Relaxed structures from a DFT study of Ni(tmeda)Cl2 adsorbed on Si-terminated NiSi2(111)

They can include metastable forms and reference structures, such as a clean host or a free molecule. Learned potentials proposed many of the starting structures, and made any amorphous part.

A slab (C6Cl2H16N2Ni49Si96), relaxed in rev-vdW-DF2 with the first 72 atoms held:
171
Lattice="13.3188 0 0 -6.6594 11.5344 0 0 0 32.5" pbc="T T F"
Si 2.22 0 6
Si 8.879 0 6
Si -1.11 1.922 6
Si 5.549 1.922 6
Si 2.22 3.845 6
Si 8.879 3.845 6
Si -1.11 5.767 6
Si 5.55 5.767 6
Si -4.44 7.69 6
Si 2.22 7.69 6
Si -1.11 9.612 6
Si 5.55 9.612 6
Ni 4.44 0 6.785
Ni 11.099 0 6.785
Ni 1.11 1.922 6.785
Ni 7.769 1.922 6.785
Ni -2.22 3.845 6.785
Ni 4.44 3.845 6.785
Ni 1.11 5.767 6.785
Ni 7.769 5.767 6.785
Ni -2.22 7.69 6.785
Ni 4.44 7.69 6.785
Ni -5.549 9.612 6.785
Ni 1.11 9.612 6.785
Si 0 0 7.57
Si 6.659 0 7.57
Si 3.33 1.922 7.57
Si 9.989 1.922 7.57
Si 0 3.845 7.57
Si 6.659 3.845 7.57
Si -3.33 5.767 7.57
Si 3.33 5.767 7.57
Si 0 7.69 7.57
Si 6.659 7.69 7.57
Si -3.33 9.612 7.57
Si 3.33 9.612 7.57
Si 4.44 0 9.139
Si 11.099 0 9.139
Si 1.11 1.922 9.139
Si 7.769 1.922 9.139
Si -2.22 3.845 9.139
Si 4.44 3.845 9.139
Si 1.11 5.767 9.139
Si 7.769 5.767 9.139
Si -2.22 7.69 9.139
Si 4.44 7.69 9.139
Si -5.549 9.612 9.139
Si 1.11 9.612 9.139
Ni 0 0 9.924
Ni 6.659 0 9.924
Ni 3.33 1.922 9.924
Ni 9.989 1.922 9.924
Ni 0 3.845 9.924
Ni 6.659 3.845 9.924
Ni -3.33 5.767 9.924
Ni 3.33 5.767 9.924
Ni 0 7.69 9.924
Ni 6.659 7.69 9.924
Ni -3.33 9.612 9.924
Ni 3.33 9.612 9.924
Si 2.22 0 10.709
Si 8.879 0 10.709
Si -1.11 1.922 10.709
Si 5.549 1.922 10.709
Si 2.22 3.845 10.709
Si 8.879 3.845 10.709
Si -1.11 5.767 10.709
Si 5.55 5.767 10.709
Si -4.44 7.69 10.709
Si 2.22 7.69 10.709
Si -1.11 9.612 10.709
Si 5.55 9.612 10.709
Si 0.003 0.011 12.277
Si 6.671 0.006 12.281
Si 3.331 1.938 12.276
Si 10 1.936 12.281
Si 0.002 3.857 12.279
Si 6.667 3.859 12.276
Si -3.326 5.785 12.28
Si 3.334 5.772 12.281
Si 0.013 7.69 12.273
Si 6.661 7.694 12.281
Si -3.328 9.618 12.279
Si 3.347 9.619 12.284
Ni 2.221 0.012 13.034
Ni 5.556 1.935 13.048
Ni -1.097 9.602 13.038
Ni 8.893 0.008 13.064
Ni -1.102 1.935 13.069
Ni 2.215 3.851 13.071
Ni 8.887 3.862 13.063
Ni -1.108 5.78 13.072
Ni 5.547 5.765 13.077
Ni -4.446 7.702 13.074
Ni 2.23 7.695 13.069
Ni 5.569 9.616 13.08
Si 7.772 1.93 13.831
Si 1.112 9.616 13.847
Si -2.21 11.526 13.809
Si 11.114 0.003 13.864
Si 1.113 1.916 13.87
Si 4.434 3.838 13.864
Si -2.214 3.851 13.859
Si 1.112 5.769 13.862
Si 7.769 5.778 13.863
Si -2.225 7.7 13.856
Si 4.45 7.694 13.863
Si -5.535 9.63 13.9
Si 2.235 0.02 15.406
Si 5.556 1.942 15.427
Si 8.886 3.864 15.442
Si 2.231 7.699 15.45
Si -1.094 9.577 15.426
Si 8.91 0.01 15.455
Si -1.102 1.94 15.462
Si 2.203 3.849 15.462
Si -1.108 5.79 15.455
Si 5.545 5.751 15.461
Si -4.452 7.71 15.472
Si 5.577 9.617 15.477
Ni 7.775 1.934 16.12
Ni 1.115 9.628 16.148
Ni -2.155 11.504 16.064
Ni 11.132 0.008 16.174
Ni 1.118 1.915 16.189
Ni 4.414 3.818 16.182
Ni -2.211 3.863 16.171
Ni 1.108 5.79 16.172
Ni 7.761 5.77 16.174
Ni -2.241 7.714 16.16
Ni 4.459 7.689 16.174
Ni -5.513 9.661 16.235
Si 6.665 0.018 16.922
Si 3.369 1.809 16.922
Si 9.979 1.931 16.883
Si 0.015 3.846 16.91
Si 6.654 3.83 16.909
Si -3.325 5.791 16.898
Si 3.336 5.76 16.898
Si -0.007 7.719 16.917
Si 6.688 7.711 16.915
Si 3.32 9.621 16.884
Si 0.012 0.024 17.03
Si -3.29 9.713 17.023
Ni 3.857 0.192 18.394
H 4.785 10.211 19.013
Cl 6.74 0.159 19.077
H 1.563 1.92 19.11
N 13.081 -0.001 19.238
H 11.238 1.02 19.22
H 6.375 9.418 19.248
Cl -2.761 9.454 19.214
H -0.656 2.083 19.336
H 3.537 3.14 19.334
H -4.954 10.787 19.423
C 5.738 10.259 19.556
C 12.232 1.13 19.672
C -5.588 11.517 19.948
C 1.78 1.333 20.015
N 3.257 1.169 20.088
H 4.966 2.42 20.118
C 3.874 2.518 20.172
H 5.546 10.202 20.641
H 12.135 1.127 20.772
H 1.44 1.915 20.895
H -5.772 11.129 20.967
H 3.591 3.005 21.125
C 3.638 0.43 21.315
H -3.435 10.951 21.3
H 4.732 0.355 21.357
H 3.273 0.968 22.209

A slab (C6Cl2H16N2Ni49Si96), relaxed in rev-vdW-DF2 with the first 72 atoms held:
171
Lattice="13.3188 0 0 -6.6594 11.5344 0 0 0 32.5" pbc="T T F"
Si 2.22 0 6
Si 8.879 0 6
Si -1.11 1.922 6
Si 5.549 1.922 6
Si 2.22 3.845 6
Si 8.879 3.845 6
Si -1.11 5.767 6
Si 5.55 5.767 6
Si -4.44 7.69 6
Si 2.22 7.69 6
Si -1.11 9.612 6
Si 5.55 9.612 6
Ni 4.44 0 6.785
Ni 11.099 0 6.785
Ni 1.11 1.922 6.785
Ni 7.769 1.922 6.785
Ni -2.22 3.845 6.785
Ni 4.44 3.845 6.785
Ni 1.11 5.767 6.785
Ni 7.769 5.767 6.785
Ni -2.22 7.69 6.785
Ni 4.44 7.69 6.785
Ni -5.549 9.612 6.785
Ni 1.11 9.612 6.785
Si 0 0 7.57
Si 6.659 0 7.57
Si 3.33 1.922 7.57
Si 9.989 1.922 7.57
Si 0 3.845 7.57
Si 6.659 3.845 7.57
Si -3.33 5.767 7.57
Si 3.33 5.767 7.57
Si 0 7.69 7.57
Si 6.659 7.69 7.57
Si -3.33 9.612 7.57
Si 3.33 9.612 7.57
Si 4.44 0 9.139
Si 11.099 0 9.139
Si 1.11 1.922 9.139
Si 7.769 1.922 9.139
Si -2.22 3.845 9.139
Si 4.44 3.845 9.139
Si 1.11 5.767 9.139
Si 7.769 5.767 9.139
Si -2.22 7.69 9.139
Si 4.44 7.69 9.139
Si -5.549 9.612 9.139
Si 1.11 9.612 9.139
Ni 0 0 9.924
Ni 6.659 0 9.924
Ni 3.33 1.922 9.924
Ni 9.989 1.922 9.924
Ni 0 3.845 9.924
Ni 6.659 3.845 9.924
Ni -3.33 5.767 9.924
Ni 3.33 5.767 9.924
Ni 0 7.69 9.924
Ni 6.659 7.69 9.924
Ni -3.33 9.612 9.924
Ni 3.33 9.612 9.924
Si 2.22 0 10.709
Si 8.879 0 10.709
Si -1.11 1.922 10.709
Si 5.549 1.922 10.709
Si 2.22 3.845 10.709
Si 8.879 3.845 10.709
Si -1.11 5.767 10.709
Si 5.55 5.767 10.709
Si -4.44 7.69 10.709
Si 2.22 7.69 10.709
Si -1.11 9.612 10.709
Si 5.55 9.612 10.709
Si 0.009 0.008 12.275
Si 6.658 0.002 12.285
Si 3.333 1.938 12.28
Si 9.989 1.93 12.281
Si 0.013 3.857 12.277
Si 6.654 3.855 12.273
Si -3.325 5.785 12.279
Si 3.34 5.781 12.278
Si 0.008 7.703 12.277
Si 6.674 7.699 12.281
Si -3.325 9.63 12.28
Si 3.336 9.617 12.281
Ni -1.101 1.929 13.049
Ni 8.865 3.857 13.037
Ni -1.1 5.78 13.034
Ni 2.22 0.02 13.076
Ni 8.879 0.002 13.065
Ni 5.55 1.929 13.069
Ni 2.229 3.864 13.072
Ni 5.561 5.777 13.071
Ni -4.424 7.707 13.073
Ni 2.228 7.694 13.068
Ni -1.116 9.611 13.079
Ni 5.561 9.616 13.063
Si 11.104 0.005 13.833
Si 7.774 1.929 13.848
Si 11.087 3.853 13.807
Si 4.44 -0.001 13.863
Si 1.108 1.941 13.865
Si 4.441 3.852 13.861
Si 1.104 5.779 13.87
Si 7.782 5.777 13.856
Si -2.21 7.678 13.9
Si 4.442 7.692 13.858
Si -5.539 9.616 13.863
Si 1.106 9.608 13.864
Si -1.094 1.921 15.429
Si 5.555 1.927 15.45
Si 8.842 3.867 15.425
Si -1.099 5.759 15.406
Si 5.564 9.613 15.443
Si 2.212 0.028 15.461
Si 2.236 3.871 15.462
Si 5.569 5.773 15.454
Si -4.414 7.708 15.472
Si 2.231 7.688 15.46
Si -1.12 9.601 15.476
Si 2.215 11.518 15.454
Ni 11.107 0.003 16.124
Ni 11.041 3.821 16.061
Ni 4.434 0.001 16.173
Ni 7.785 1.927 16.15
Ni 1.103 1.971 16.183
Ni 4.463 3.852 16.172
Ni 1.101 5.776 16.189
Ni 7.802 5.791 16.159
Ni -2.194 7.649 16.236
Ni 4.45 7.69 16.169
Ni -5.541 9.634 16.172
Ni 1.1 9.593 16.173
Si -0.008 0.026 16.911
Si 6.676 0.02 16.882
Si 3.323 1.937 16.899
Si 10.007 1.928 16.925
Si -0.115 3.88 16.921
Si 6.691 3.852 16.918
Si 3.324 5.768 16.911
Si 6.676 7.691 16.898
Si -3.324 9.594 16.914
Si 3.341 9.631 16.883
Si -3.258 5.696 17.023
Si 0.018 7.681 17.027
Ni -1.76 4.244 18.395
H -0.181 9.977 19.021
Cl 10.1 1.779 19.081
H 0.886 5.373 19.107
Cl 9.571 5.349 19.212
N 0.13 7.895 19.237
H 1.941 8.971 19.22
H 0.955 3.055 19.334
H 2.14 7.204 19.328
H -1.67 9.008 19.251
H -1.493 6.588 19.412
C -0.623 9.129 19.56
C 1.535 8.055 19.669
C -0.545 6.771 19.943
C 0.269 5.481 20.012
H -0.382 2.179 20.122
N -0.612 4.284 20.088
C 0.248 3.076 20.174
H -0.575 9.319 20.646
H 1.584 8.136 20.769
H 0.943 5.486 20.892
H -0.793 7.123 20.961
H 0.813 3.079 21.125
C -1.441 4.327 21.316
H -2.113 5.191 21.299
H 11.267 3.417 21.361
H -0.791 4.378 22.21

A slab (C6Cl2H16N2Ni49Si96), relaxed in rev-vdW-DF2 with the first 72 atoms held:
171
Lattice="13.3188 0 0 -6.6594 11.5344 0 0 0 32.5" pbc="T T F"
Si 2.22 0 6
Si 8.879 0 6
Si -1.11 1.922 6
Si 5.549 1.922 6
Si 2.22 3.845 6
Si 8.879 3.845 6
Si -1.11 5.767 6
Si 5.55 5.767 6
Si -4.44 7.69 6
Si 2.22 7.69 6
Si -1.11 9.612 6
Si 5.55 9.612 6
Ni 4.44 0 6.785
Ni 11.099 0 6.785
Ni 1.11 1.922 6.785
Ni 7.769 1.922 6.785
Ni -2.22 3.845 6.785
Ni 4.44 3.845 6.785
Ni 1.11 5.767 6.785
Ni 7.769 5.767 6.785
Ni -2.22 7.69 6.785
Ni 4.44 7.69 6.785
Ni -5.549 9.612 6.785
Ni 1.11 9.612 6.785
Si 0 0 7.57
Si 6.659 0 7.57
Si 3.33 1.922 7.57
Si 9.989 1.922 7.57
Si 0 3.845 7.57
Si 6.659 3.845 7.57
Si -3.33 5.767 7.57
Si 3.33 5.767 7.57
Si 0 7.69 7.57
Si 6.659 7.69 7.57
Si -3.33 9.612 7.57
Si 3.33 9.612 7.57
Si 4.44 0 9.139
Si 11.099 0 9.139
Si 1.11 1.922 9.139
Si 7.769 1.922 9.139
Si -2.22 3.845 9.139
Si 4.44 3.845 9.139
Si 1.11 5.767 9.139
Si 7.769 5.767 9.139
Si -2.22 7.69 9.139
Si 4.44 7.69 9.139
Si -5.549 9.612 9.139
Si 1.11 9.612 9.139
Ni 0 0 9.924
Ni 6.659 0 9.924
Ni 3.33 1.922 9.924
Ni 9.989 1.922 9.924
Ni 0 3.845 9.924
Ni 6.659 3.845 9.924
Ni -3.33 5.767 9.924
Ni 3.33 5.767 9.924
Ni 0 7.69 9.924
Ni 6.659 7.69 9.924
Ni -3.33 9.612 9.924
Ni 3.33 9.612 9.924
Si 2.22 0 10.709
Si 8.879 0 10.709
Si -1.11 1.922 10.709
Si 5.549 1.922 10.709
Si 2.22 3.845 10.709
Si 8.879 3.845 10.709
Si -1.11 5.767 10.709
Si 5.55 5.767 10.709
Si -4.44 7.69 10.709
Si 2.22 7.69 10.709
Si -1.11 9.612 10.709
Si 5.55 9.612 10.709
Si 0.006 0.01 12.281
Si 6.669 0.009 12.278
Si 3.336 1.932 12.28
Si 9.992 1.935 12.276
Si 0.003 3.861 12.277
Si 6.665 3.855 12.276
Si -3.325 5.777 12.275
Si 3.335 5.781 12.277
Si 0.006 7.701 12.275
Si 6.663 7.694 12.279
Si -3.321 9.617 12.278
Si 3.335 9.622 12.276
Ni 2.23 0.001 13.059
Ni 8.889 0.008 13.073
Ni -1.111 1.937 13.055
Ni 5.558 1.931 13.061
Ni 2.224 3.861 13.053
Ni 8.883 3.856 13.071
Ni -1.109 5.781 13.071
Ni 5.551 5.769 13.075
Ni -4.436 7.692 13.071
Ni 2.222 7.701 13.069
Ni -1.101 9.619 13.072
Ni 5.553 9.617 13.061
Si 1.116 1.928 13.822
Si 4.445 0.007 13.855
Si 11.111 0.007 13.858
Si 7.771 1.927 13.855
Si 4.436 3.841 13.862
Si -2.218 3.852 13.855
Si 1.112 5.772 13.853
Si 7.77 5.771 13.86
Si -2.218 7.697 13.86
Si 4.443 7.694 13.853
Si -5.548 9.616 13.853
Si 1.114 9.618 13.859
Si 5.571 1.931 15.448
Si -1.11 1.954 15.441
Si 2.205 3.864 15.438
Si 2.225 7.706 15.449
Si 5.546 9.606 15.448
Si 2.234 -0.001 15.454
Si 8.896 0.005 15.451
Si 8.88 3.857 15.451
Si -1.104 5.775 15.455
Si 5.552 5.759 15.452
Si -4.438 7.697 15.451
Si -1.104 9.624 15.452
Ni 1.114 1.929 16.099
Ni 4.447 0.016 16.164
Ni 11.126 0.011 16.163
Ni 7.782 1.93 16.164
Ni 4.426 3.83 16.171
Ni -2.217 3.861 16.168
Ni 1.111 5.78 16.163
Ni 7.766 5.774 16.172
Ni -2.219 7.704 16.171
Ni 4.444 7.691 16.162
Ni -5.549 9.623 16.16
Ni 1.119 9.626 16.171
Si 0.031 0.031 16.906
Si 6.66 0.013 16.902
Si 3.299 1.915 16.928
Si 9.998 1.923 16.88
Si 0.018 3.827 16.934
Si 6.65 3.842 16.921
Si -3.329 5.777 16.899
Si 3.341 5.77 16.866
Si 0.006 7.7 16.898
Si 6.664 7.706 16.901
Si -3.332 9.632 16.912
Si 3.351 9.627 16.921
Cl 0.242 0.109 19.186
Cl 3.062 1.698 19.213
H 1.637 4.997 19.171
H 11.322 1.803 19.448
H -1.606 3.529 19.563
H 3.208 4.321 19.68
C 2.274 4.771 20.036
Ni 0.966 2.083 20.069
C 11.45 2.638 20.148
H -0.171 4.912 20.515
H 2.502 5.71 20.575
H 10.496 2.815 20.681
N 1.57 3.826 20.93
N -0.794 2.307 21.112
H 11.886 0.294 21.201
C 0.318 4.471 21.397
H 3.384 3.055 21.668
C 12.116 1.115 21.888
C -0.576 3.441 22.046
C 2.461 3.494 22.064
H 0.546 5.296 22.1
H -1.543 3.888 22.342
H 11.217 1.344 22.491
H -0.385 0.808 22.552
H 2.709 4.409 22.636
H 1.988 2.763 22.732
H -0.107 3.043 22.958

A slab (C6Cl2H16N2Ni49Si96), relaxed in rev-vdW-DF2 with the first 72 atoms held:
171
Lattice="13.3188 0 0 -6.6594 11.5344 0 0 0 32.5" pbc="T T F"
Si 2.22 0 6
Si 8.879 0 6
Si -1.11 1.922 6
Si 5.549 1.922 6
Si 2.22 3.845 6
Si 8.879 3.845 6
Si -1.11 5.767 6
Si 5.55 5.767 6
Si -4.44 7.69 6
Si 2.22 7.69 6
Si -1.11 9.612 6
Si 5.55 9.612 6
Ni 4.44 0 6.785
Ni 11.099 0 6.785
Ni 1.11 1.922 6.785
Ni 7.769 1.922 6.785
Ni -2.22 3.845 6.785
Ni 4.44 3.845 6.785
Ni 1.11 5.767 6.785
Ni 7.769 5.767 6.785
Ni -2.22 7.69 6.785
Ni 4.44 7.69 6.785
Ni -5.549 9.612 6.785
Ni 1.11 9.612 6.785
Si 0 0 7.57
Si 6.659 0 7.57
Si 3.33 1.922 7.57
Si 9.989 1.922 7.57
Si 0 3.845 7.57
Si 6.659 3.845 7.57
Si -3.33 5.767 7.57
Si 3.33 5.767 7.57
Si 0 7.69 7.57
Si 6.659 7.69 7.57
Si -3.33 9.612 7.57
Si 3.33 9.612 7.57
Si 4.44 0 9.139
Si 11.099 0 9.139
Si 1.11 1.922 9.139
Si 7.769 1.922 9.139
Si -2.22 3.845 9.139
Si 4.44 3.845 9.139
Si 1.11 5.767 9.139
Si 7.769 5.767 9.139
Si -2.22 7.69 9.139
Si 4.44 7.69 9.139
Si -5.549 9.612 9.139
Si 1.11 9.612 9.139
Ni 0 0 9.924
Ni 6.659 0 9.924
Ni 3.33 1.922 9.924
Ni 9.989 1.922 9.924
Ni 0 3.845 9.924
Ni 6.659 3.845 9.924
Ni -3.33 5.767 9.924
Ni 3.33 5.767 9.924
Ni 0 7.69 9.924
Ni 6.659 7.69 9.924
Ni -3.33 9.612 9.924
Ni 3.33 9.612 9.924
Si 2.22 0 10.709
Si 8.879 0 10.709
Si -1.11 1.922 10.709
Si 5.549 1.922 10.709
Si 2.22 3.845 10.709
Si 8.879 3.845 10.709
Si -1.11 5.767 10.709
Si 5.55 5.767 10.709
Si -4.44 7.69 10.709
Si 2.22 7.69 10.709
Si -1.11 9.612 10.709
Si 5.55 9.612 10.709
Si 0.002 0.006 12.277
Si 6.671 0.012 12.28
Si 3.342 1.936 12.279
Si 9.995 1.933 12.28
Si 0.007 3.859 12.281
Si 6.667 3.856 12.279
Si -3.324 5.778 12.278
Si 3.341 5.788 12.277
Si 0.006 7.704 12.28
Si 6.664 7.698 12.279
Si -3.32 9.618 12.274
Si 3.336 9.624 12.279
Ni 2.227 0.004 13.036
Ni 2.235 3.869 13.041
Ni 8.891 0.009 13.078
Ni -1.104 1.93 13.059
Ni 5.562 1.932 13.064
Ni 8.885 3.856 13.069
Ni -1.106 5.781 13.065
Ni 5.557 5.773 13.075
Ni -4.436 7.696 13.067
Ni 2.223 7.704 13.071
Ni -1.103 9.627 13.072
Ni 5.551 9.616 13.069
Si 1.125 1.941 13.83
Si -2.212 3.849 13.848
Si -5.545 9.621 13.841
Si 4.436 0.013 13.853
Si 11.111 0.006 13.869
Si 7.772 1.928 13.864
Si 4.439 3.844 13.859
Si 1.114 5.771 13.85
Si 7.772 5.773 13.864
Si -2.217 7.698 13.857
Si 4.441 7.694 13.865
Si 1.115 9.621 13.866
Si 2.213 0.004 15.407
Si -1.11 1.926 15.447
Si 2.243 3.88 15.433
Si -4.44 7.7 15.449
Si 8.901 0.012 15.464
Si 5.565 1.929 15.46
Si 8.88 3.856 15.452
Si -1.114 5.787 15.461
Si 5.544 5.766 15.459
Si 2.219 7.701 15.454
Si -1.109 9.635 15.454
Si 5.546 9.606 15.458
Ni 1.129 1.983 16.094
Ni -2.214 3.854 16.143
Ni -5.558 9.629 16.142
Ni 4.423 0.028 16.162
Ni 11.131 0.002 16.186
Ni 7.788 1.93 16.176
Ni 4.434 3.826 16.164
Ni 1.105 5.775 16.15
Ni 7.767 5.777 16.177
Ni -2.221 7.711 16.168
Ni 4.43 7.682 16.178
Ni 1.113 9.631 16.179
Si 6.641 0.019 16.906
Si 0.062 0.077 16.934
Si 10.016 1.934 16.914
Si 0.007 3.843 16.942
Si 6.648 3.846 16.906
Si -3.32 5.771 16.901
Si 3.319 5.752 16.918
Si 0.004 7.692 16.901
Si 6.663 7.714 16.902
Si -3.338 9.642 16.891
Si 3.345 9.626 16.909
Si 3.259 1.896 16.996
Ni 1.271 1.173 18.417
Cl -0.071 3.836 19.083
Cl 3.327 2.116 19.195
H -5.629 9.89 19.263
H 5.613 10.882 19.426
H -4.148 10.671 19.812
N 0.751 0.231 20.148
H 12.098 0.998 20.081
C -5.188 10.453 20.099
C 12.6 0.031 20.221
H -2.589 10.015 20.928
H 8.197 8.521 21.033
H 0.717 2.042 21.232
H 5.646 11.152 21.202
C 1.156 1.041 21.325
H 2.246 1.115 21.372
C -5.212 9.586 21.359
H -2.776 8.419 21.716
C -2.849 9.52 21.873
H 7.128 9.665 21.857
H 0.802 0.57 22.256
N -4.174 9.922 22.331
H -2.099 9.813 22.62
H -4.497 8.212 23.588
C -4.466 9.325 23.626
H -5.439 9.682 23.993
H -3.694 9.618 24.352

A slab (C6Cl2H16N2Ni49Si96), relaxed in rev-vdW-DF2 with the first 72 atoms held:
171
Lattice="13.3188 0 0 -6.6594 11.5344 0 0 0 32.5" pbc="T T F"
Si 2.22 0 6
Si 8.879 0 6
Si -1.11 1.922 6
Si 5.549 1.922 6
Si 2.22 3.845 6
Si 8.879 3.845 6
Si -1.11 5.767 6
Si 5.55 5.767 6
Si -4.44 7.69 6
Si 2.22 7.69 6
Si -1.11 9.612 6
Si 5.55 9.612 6
Ni 4.44 0 6.785
Ni 11.099 0 6.785
Ni 1.11 1.922 6.785
Ni 7.769 1.922 6.785
Ni -2.22 3.845 6.785
Ni 4.44 3.845 6.785
Ni 1.11 5.767 6.785
Ni 7.769 5.767 6.785
Ni -2.22 7.69 6.785
Ni 4.44 7.69 6.785
Ni -5.549 9.612 6.785
Ni 1.11 9.612 6.785
Si 0 0 7.57
Si 6.659 0 7.57
Si 3.33 1.922 7.57
Si 9.989 1.922 7.57
Si 0 3.845 7.57
Si 6.659 3.845 7.57
Si -3.33 5.767 7.57
Si 3.33 5.767 7.57
Si 0 7.69 7.57
Si 6.659 7.69 7.57
Si -3.33 9.612 7.57
Si 3.33 9.612 7.57
Si 4.44 0 9.139
Si 11.099 0 9.139
Si 1.11 1.922 9.139
Si 7.769 1.922 9.139
Si -2.22 3.845 9.139
Si 4.44 3.845 9.139
Si 1.11 5.767 9.139
Si 7.769 5.767 9.139
Si -2.22 7.69 9.139
Si 4.44 7.69 9.139
Si -5.549 9.612 9.139
Si 1.11 9.612 9.139
Ni 0 0 9.924
Ni 6.659 0 9.924
Ni 3.33 1.922 9.924
Ni 9.989 1.922 9.924
Ni 0 3.845 9.924
Ni 6.659 3.845 9.924
Ni -3.33 5.767 9.924
Ni 3.33 5.767 9.924
Ni 0 7.69 9.924
Ni 6.659 7.69 9.924
Ni -3.33 9.612 9.924
Ni 3.33 9.612 9.924
Si 2.22 0 10.709
Si 8.879 0 10.709
Si -1.11 1.922 10.709
Si 5.549 1.922 10.709
Si 2.22 3.845 10.709
Si 8.879 3.845 10.709
Si -1.11 5.767 10.709
Si 5.55 5.767 10.709
Si -4.44 7.69 10.709
Si 2.22 7.69 10.709
Si -1.11 9.612 10.709
Si 5.55 9.612 10.709
Si 0.001 0.007 12.279
Si 6.677 0.009 12.284
Si 3.341 1.929 12.281
Si 9.992 1.934 12.277
Si 0.001 3.862 12.276
Si 6.67 3.86 12.281
Si -3.328 5.781 12.279
Si 3.337 5.783 12.276
Si 0.004 7.696 12.281
Si 6.663 7.709 12.28
Si -3.317 9.614 12.273
Si 3.331 9.618 12.281
Ni -1.109 1.936 13.034
Ni 2.226 3.859 13.048
Ni -4.427 11.526 13.038
Ni 8.899 0.005 13.08
Ni 5.563 1.932 13.064
Ni 8.887 3.859 13.069
Ni -1.115 5.775 13.071
Ni 5.557 5.785 13.063
Ni -4.439 7.704 13.072
Ni 2.217 7.689 13.077
Ni -1.099 9.619 13.069
Ni 5.543 9.626 13.075
Si 4.442 0.006 13.847
Si 1.12 1.915 13.809
Si 4.442 3.854 13.831
Si 11.114 0.02 13.901
Si 7.784 1.927 13.864
Si -2.217 3.84 13.869
Si 1.104 5.762 13.864
Si 7.775 5.774 13.859
Si -2.218 7.693 13.861
Si 4.44 7.702 13.864
Si -5.555 9.624 13.857
Si 1.121 9.618 13.863
Si -1.095 1.945 15.406
Si 2.226 3.867 15.427
Si 5.555 5.789 15.442
Si -1.099 9.623 15.45
Si -4.424 11.501 15.426
Si 8.906 0.007 15.478
Si 5.58 1.935 15.454
Si 8.887 3.865 15.461
Si -1.127 5.775 15.461
Si -4.438 7.715 15.455
Si 2.215 7.676 15.461
Si 5.536 9.635 15.473
Ni 4.444 0.018 16.148
Ni 1.174 1.894 16.064
Ni 4.445 3.859 16.119
Ni 11.134 0.053 16.237
Ni 7.802 1.933 16.174
Ni -2.212 3.84 16.187
Ni 1.084 5.744 16.181
Ni 7.777 5.788 16.17
Ni -2.222 7.715 16.172
Ni 4.431 7.696 16.174
Ni 1.129 9.614 16.174
Ni 7.747 9.639 16.161
Si 6.649 0.012 16.885
Si 3.334 1.943 16.922
Si 0.039 3.735 16.921
Si 6.649 3.856 16.883
Si -3.315 5.772 16.909
Si 3.324 5.755 16.909
Si 0.006 7.685 16.898
Si 6.664 7.716 16.899
Si -3.337 9.644 16.918
Si 3.358 9.637 16.916
Si 0.039 0.104 17.024
Si 10.001 1.952 17.03
Ni 0.527 2.12 18.394
H 8.106 0.623 19.02
Cl 3.411 2.085 19.077
H -1.763 3.853 19.106
N 9.749 1.938 19.239
H 7.91 2.966 19.217
Cl -6.094 11.383 19.216
H 9.339 4.024 19.33
H 0.212 5.071 19.329
H 3.032 11.357 19.254
H 11.691 1.185 19.425
C 9.06 0.668 19.561
C 8.905 3.074 19.67
C 11.058 1.919 19.949
C -1.549 3.267 20.013
N -0.072 3.101 20.086
H 1.64 4.348 20.114
C 0.548 4.448 20.169
H 8.869 0.614 20.646
H 8.807 3.075 20.769
H -1.887 3.853 20.891
H 10.873 1.534 20.969
H 0.266 4.938 21.12
H -0.108 1.35 21.301
C 0.307 2.363 21.315
H 1.401 2.285 21.357
H -0.057 2.903 22.208
